Relaxed crystal structures

Co20Os2ZnB6 (Fm-3m), relaxed in revTPSS:
{"group": "Fm-3m", "cell": {"a": 10.327}, "sites": [["Os", "8c", 0.25, 0.25, 0.25], ["Zn", "4a", 0, 0, 0], ["Co", "32f", 0.3816, 0.3816, 0.3816], ["Co", "48h", 0, 0.1712, 0.1712], ["B", "24e", 0.2764, 0, 0]]}
